Relaxed structures: Pmc21 AlGaN2(010) [wurtzite (10-10)] on Pmn21 Cu2HgSiS4(110)

4 cells of AlGaN2(010) on 1 of Cu2HgSiS4(110), with [100] along [001]; the film is strained by −0.5% and −2.4% in the plane and +1.0% along its normal. The learned potential PET-MAD placed the film on the substrate, for up to three pairs of terminations. DFT then relaxed up to 6 Å on each side of the interface, with the rest of the substrate held and the rest of the film rigid, and the same atoms of each slab alone.

The interface (32 Al, 20 Cu, 32 Ga, 10 Hg, 64 N, 40 S and 10 Si atoms), relaxed in r2SCAN+rVV10:
208
Lattice="6.249 0 0 0 9.9333 0 0 0 60.48" pbc="T T F"
S 2.653 6.354 7.607
Hg 0.293 6.778 8.123
S 5.318 8.932 8.103
Cu 3.236 8.271 8.6
S 2.356 3.084 8.72
Si 3.094 4.982 9.202
S 5.25 4.908 9.299
Cu 0.268 3.074 9.399
S 2.049 9.687 9.807
Si 6.173 9.505 9.973
S 5.309 1.482 10.345
Cu 3.021 1.746 10.415
S 2.293 5.674 11.097
Cu 0.012 5.895 11.115
S 5.701 8.095 11.535
Hg 3.151 8.056 11.554
Hg 0.061 2.349 12.567
S 2.575 2.302 12.575
Cu 3.132 4.486 12.871
S 5.402 4.717 12.939
Cu 0.008 8.818 13.619
S 2.277 8.924 13.836
Si 3.1 0.942 14.145
S 5.23 0.814 14.295
S 2.106 5.47 14.662
Si 6.225 5.343 14.813
S 5.402 7.294 15.122
Cu 3.132 7.399 15.338
S 2.277 1.568 16.018
Cu 0.008 1.798 16.087
S 5.702 3.997 16.401
Hg 3.166 3.953 16.454
Hg 0.042 8.116 17.402
S 2.578 8.071 17.455
Cu 3.132 0.337 17.77
S 5.402 0.568 17.838
Cu 0.008 4.669 18.518
S 2.277 4.775 18.735
Si 3.1 6.726 19.044
S 5.23 6.598 19.194
S 2.106 1.321 19.561
Si 6.225 1.194 19.712
S 5.402 3.145 20.021
Cu 3.132 3.25 20.237
S 2.277 7.352 20.917
Cu 0.008 7.583 20.986
S 5.702 9.782 21.3
Hg 3.166 9.737 21.353
Hg 0.042 3.967 22.301
S 2.578 3.922 22.354
Cu 3.132 6.121 22.668
S 5.402 6.352 22.737
Cu 0.008 0.52 23.417
S 2.277 0.626 23.633
Si 3.1 2.577 23.943
S 5.23 2.449 24.093
S 2.106 7.106 24.46
Si 6.225 6.978 24.61
S 5.402 8.929 24.92
Cu 3.132 9.034 25.136
S 2.277 3.203 25.816
Cu 0.008 3.434 25.885
Hg 3.217 5.559 26.198
S 5.726 5.664 26.216
Hg 0.02 9.624 27.239
S 2.562 9.665 27.313
S 5.411 2.128 27.529
Cu 3.122 2.001 27.604
Cu 0 6.463 28.339
S 2.271 6.229 28.435
Si 3.023 8.161 28.791
S 5.136 8.319 29.216
Si 6.077 3.082 29.315
S 2.073 2.956 29.422
S 5.216 4.91 29.659
S 1.902 8.52 30.569
S 5.42 1.861 30.896
Cu 3.067 4.567 30.855
Hg 2.46 1.165 31.042
Cu 5.714 9.495 31.071
Ga 5.77 3.18 32.848
N 2.695 5.002 32.767
Ga 2.647 8.157 32.809
N 5.801 5.025 32.919
N 2.671 0.14 32.971
Ga 5.783 8.01 33.021
N 5.791 9.876 33.006
Ga 2.672 3.163 33.065
Al 1.118 5.543 33.648
Al 4.243 5.545 33.671
N 4.149 7.425 33.749
Al 1.077 0.607 33.796
Al 4.255 0.612 33.796
N 1.07 2.471 33.797
N 4.25 2.471 33.838
N 1.158 7.421 33.771
N 1.128 4.977 35.503
N 4.216 4.982 35.516
Al 1.091 3.118 35.586
Al 4.236 3.121 35.602
Al 1.113 8.05 35.576
Al 4.207 8.051 35.573
N 1.104 9.921 35.562
N 4.223 9.918 35.562
N 5.785 7.509 36.436
Ga 2.665 0.615 36.495
Ga 5.787 0.603 36.497
N 5.791 2.545 36.466
N 2.661 2.552 36.457
Ga 2.667 5.572 36.48
Ga 5.798 5.568 36.455
N 2.662 7.51 36.464
N 2.665 0.068 38.347
N 5.79 0.068 38.347
Ga 2.665 3.095 38.318
Ga 5.789 3.095 38.318
N 2.665 5.035 38.347
N 5.79 5.035 38.347
Ga 2.665 8.062 38.318
Ga 5.789 8.062 38.318
Al 1.103 0.622 39.235
Al 4.228 0.622 39.235
Al 1.103 5.588 39.235
Al 4.228 5.588 39.235
N 1.102 2.496 39.279
N 4.227 2.496 39.279
N 1.102 7.463 39.279
N 4.227 7.463 39.279
N 1.103 0.011 41.011
N 4.228 0.011 41.011
N 1.103 4.978 41.011
N 4.228 4.978 41.011
Al 1.102 3.104 41.055
Al 4.227 3.104 41.055
Al 1.102 8.07 41.055
Al 4.227 8.07 41.055
N 2.665 2.55 41.944
N 5.789 2.55 41.944
N 2.665 7.517 41.944
N 5.789 7.517 41.944
Ga 2.666 0.611 41.972
Ga 5.79 0.611 41.972
Ga 2.666 5.577 41.972
Ga 5.79 5.577 41.972
N 2.665 0.068 43.838
N 5.79 0.068 43.838
Ga 2.665 3.095 43.809
Ga 5.789 3.095 43.809
N 2.665 5.035 43.838
N 5.79 5.035 43.838
Ga 2.665 8.062 43.809
Ga 5.789 8.062 43.809
Al 1.103 0.622 44.726
Al 4.228 0.622 44.726
Al 1.103 5.588 44.726
Al 4.228 5.588 44.726
N 1.102 2.496 44.77
N 4.227 2.496 44.77
N 1.102 7.463 44.77
N 4.227 7.463 44.77
N 1.103 0.011 46.501
N 4.228 0.011 46.501
Al 1.102 3.104 46.546
Al 4.227 3.104 46.546
N 1.103 4.978 46.501
N 4.228 4.978 46.501
Al 1.102 8.07 46.546
Al 4.227 8.07 46.546
N 2.665 2.55 47.434
N 5.789 2.55 47.434
N 2.665 7.517 47.434
N 5.789 7.517 47.434
Ga 2.666 0.611 47.463
Ga 5.79 0.611 47.463
Ga 2.666 5.577 47.463
Ga 5.79 5.577 47.463
N 2.664 0.062 49.323
N 5.788 0.062 49.323
Ga 2.664 3.082 49.308
Ga 5.788 3.082 49.308
N 2.664 5.028 49.323
N 5.788 5.028 49.323
Ga 2.664 8.049 49.308
Ga 5.788 8.049 49.308
Al 1.102 0.629 50.169
Al 4.226 0.629 50.169
Al 1.102 5.596 50.169
Al 4.226 5.596 50.169
N 1.102 2.493 50.261
N 4.226 2.493 50.261
N 1.102 7.46 50.261
N 4.226 7.46 50.261
N 1.101 4.96 51.985
N 4.226 4.96 51.985
N 1.101 9.926 51.985
N 4.226 9.926 51.985
Al 1.103 3.095 52.106
Al 4.227 3.095 52.106
Al 1.103 8.062 52.106
Al 4.227 8.062 52.106
Ga 2.663 0.782 52.678
Ga 5.787 0.782 52.678
Ga 2.663 5.749 52.678
Ga 5.787 5.749 52.678
N 2.664 2.572 52.901
N 5.788 2.572 52.901
N 2.664 7.538 52.901
N 5.788 7.538 52.901

The strained slab of Pmc21 AlGaN2(010) [wurtzite (10-10)] alone (32 Al, 32 Ga and 64 N atoms), relaxed in r2SCAN+rVV10:
128
Lattice="6.249 0 0 0 9.9333 0 0 0 33.6" pbc="T T F"
N 2.663 0.055 6.789
N 5.788 0.055 6.789
N 2.663 5.022 6.789
N 5.788 5.022 6.789
Ga 2.663 3.232 6.999
Ga 5.788 3.232 6.999
Ga 2.663 8.198 6.999
Ga 5.788 8.198 6.999
Al 1.101 0.583 7.579
Al 4.226 0.583 7.579
Al 1.101 5.55 7.58
Al 4.226 5.55 7.58
N 1.101 2.449 7.705
N 4.226 2.449 7.705
N 1.101 7.415 7.705
N 4.226 7.415 7.705
N 1.101 4.955 9.432
N 4.226 4.955 9.432
N 1.101 9.922 9.432
N 4.226 9.922 9.432
Al 1.101 3.092 9.517
Al 4.225 3.092 9.517
Al 1.101 8.059 9.517
Al 4.225 8.059 9.517
Ga 2.663 0.585 10.379
Ga 5.788 0.585 10.379
N 2.663 2.529 10.369
N 5.788 2.529 10.369
Ga 2.663 5.552 10.379
Ga 5.788 5.552 10.379
N 2.663 7.496 10.369
N 5.788 7.495 10.369
Ga 2.663 3.081 12.227
Ga 5.788 3.081 12.227
Ga 2.663 8.048 12.227
Ga 5.788 8.048 12.227
N 2.663 0.054 12.257
N 5.788 0.054 12.257
N 2.663 5.021 12.257
N 5.788 5.021 12.257
Al 1.101 0.607 13.145
Al 4.226 0.607 13.145
Al 1.101 5.574 13.145
Al 4.226 5.574 13.145
N 1.101 2.482 13.188
N 4.225 2.482 13.188
N 1.101 7.449 13.188
N 4.225 7.449 13.188
N 1.101 4.964 14.92
N 4.226 4.964 14.92
N 1.101 9.93 14.92
N 4.226 9.93 14.92
Al 1.101 3.09 14.965
Al 4.225 3.09 14.965
Al 1.101 8.056 14.965
Al 4.225 8.056 14.965
Ga 2.664 0.597 15.882
Ga 5.788 0.597 15.882
N 2.663 2.536 15.853
N 5.787 2.536 15.853
Ga 2.664 5.563 15.882
Ga 5.788 5.563 15.882
N 2.663 7.503 15.853
N 5.787 7.503 15.853
N 2.663 0.054 17.747
N 5.788 0.054 17.747
Ga 2.663 3.081 17.718
Ga 5.788 3.081 17.718
N 2.663 5.021 17.747
N 5.788 5.021 17.747
Ga 2.663 8.048 17.718
Ga 5.788 8.048 17.718
Al 1.101 0.607 18.635
Al 4.226 0.607 18.635
Al 1.101 5.574 18.635
Al 4.226 5.574 18.635
N 1.101 2.482 18.679
N 4.225 2.482 18.679
N 1.101 7.449 18.679
N 4.225 7.449 18.679
N 1.101 4.964 20.411
N 4.226 4.964 20.411
N 1.101 9.93 20.411
N 4.226 9.93 20.411
Al 1.101 3.09 20.455
Al 4.225 3.09 20.455
Al 1.101 8.056 20.455
Al 4.225 8.056 20.455
N 2.663 2.536 21.343
N 5.787 2.536 21.343
N 2.663 7.503 21.343
N 5.787 7.503 21.343
Ga 2.664 0.597 21.372
Ga 5.788 0.597 21.372
Ga 2.664 5.563 21.372
Ga 5.788 5.563 21.372
N 2.662 0.048 23.232
N 5.786 0.048 23.232
Ga 2.662 3.068 23.217
Ga 5.787 3.068 23.217
N 2.662 5.014 23.232
N 5.786 5.014 23.232
Ga 2.662 8.035 23.217
Ga 5.787 8.035 23.217
Al 1.1 0.615 24.078
Al 4.224 0.615 24.078
Al 1.1 5.582 24.078
Al 4.224 5.582 24.078
N 1.1 2.479 24.171
N 4.225 2.479 24.171
N 1.1 7.446 24.171
N 4.225 7.446 24.171
N 1.099 4.946 25.894
N 4.224 4.946 25.894
N 1.099 9.912 25.894
N 4.224 9.912 25.894
Al 1.101 3.081 26.015
Al 4.225 3.081 26.015
Al 1.101 8.048 26.015
Al 4.225 8.048 26.015
Ga 2.661 0.768 26.587
Ga 5.785 0.768 26.587
Ga 2.661 5.735 26.587
Ga 5.785 5.735 26.587
N 2.662 2.558 26.81
N 5.787 2.558 26.81
N 2.662 7.524 26.81
N 5.787 7.524 26.81
